Relaxed surfaces of IrSi (Pnma)

Miller indices refer to the conventional cell with roughly a = 5.6 Å, b = 3.2 Å, c = 6.3 Å. A slab's termination, or an adsorbate's site, needn't be the most stable one. Unless it was free, the lattice is the bulk crystal's, which may come from another functional.

A (010) slab (12 Ir and 12 Si atoms), relaxed in RPBE:
24
Lattice="5.596 0 0 0 6.3376 0 0 0 22.5413" pbc="T T F"
Si 1.728 0.265 7.253
Si 4.526 2.904 7.253
Ir 2.688 4.476 7.329
Ir 5.486 5.031 7.329
Ir 5.574 1.332 8.686
Ir 2.776 1.836 8.686
Si 1.013 3.572 8.796
Si 3.811 5.934 8.796
Si 1.777 0.413 10.445
Si 4.575 2.756 10.445
Ir 2.798 4.458 10.465
Ir 0 5.048 10.465
Ir 0 1.29 12.076
Ir 2.798 1.879 12.076
Si 1.021 3.581 12.096
Si 3.819 5.925 12.096
Si 1.785 0.404 13.745
Si 4.583 2.765 13.745
Ir 2.82 4.501 13.855
Ir 0.022 5.005 13.855
Ir 0.11 1.307 15.212
Ir 2.908 1.862 15.212
Si 1.07 3.434 15.289
Si 3.868 6.072 15.289

A (010) slab with CO added as an adsorbate (1 C, 12 Ir, 1 O and 12 Si atoms), relaxed in RPBE with the first 12 atoms held:
26
Lattice="5.596 0 0 0 6.3376 0 0 0 22.5413" pbc="T T F"
Si 1.728 0.265 6.003
Si 4.526 2.904 6.003
Ir 2.688 4.476 6.079
Ir 5.486 5.031 6.079
Ir 5.574 1.332 7.436
Ir 2.776 1.836 7.436
Si 1.013 3.572 7.546
Si 3.811 5.934 7.546
Si 1.777 0.413 9.195
Si 4.575 2.756 9.195
Ir 2.798 4.458 9.215
Ir 0 5.048 9.215
Ir 2.8 1.889 10.818
Si 1.014 3.599 10.848
Si 3.826 5.94 10.823
Ir 0.008 1.283 10.951
Si 1.791 0.377 12.467
Si 4.557 2.808 12.497
Ir 2.819 4.498 12.54
Ir 0.025 4.997 12.638
Ir 2.904 1.85 13.912
Si 1.11 3.423 13.965
Si 3.817 6.041 14.009
Ir 0.094 1.241 14.06
C 0.298 1.182 15.92
O 0.408 1.158 17.078

A (010) slab with CO added as an adsorbate (1 C, 12 Ir, 1 O and 12 Si atoms), relaxed in RPBE with the first 12 atoms held:
26
Lattice="5.596 0 0 0 6.3376 0 0 0 22.5413" pbc="T T F"
Si 1.728 0.265 6.003
Si 4.526 2.904 6.003
Ir 2.688 4.476 6.079
Ir 5.486 5.031 6.079
Ir 5.574 1.332 7.436
Ir 2.776 1.836 7.436
Si 1.013 3.572 7.546
Si 3.811 5.934 7.546
Si 1.777 0.413 9.195
Si 4.575 2.756 9.195
Ir 2.798 4.458 9.215
Ir 0 5.048 9.215
Ir 5.588 1.292 10.845
Si 3.82 5.934 10.83
Ir 2.787 1.876 10.873
Si 1.021 3.6 10.856
Si 1.773 0.416 12.532
Si 4.585 2.767 12.471
Ir 2.847 4.492 12.566
Ir 0.055 5.024 12.666
Si 3.865 6.033 13.98
Ir 0.071 1.399 14.09
Ir 2.974 1.893 14.126
Si 1.163 3.474 14.053
C 4.383 2.041 15.632
O 4.439 2.324 16.776
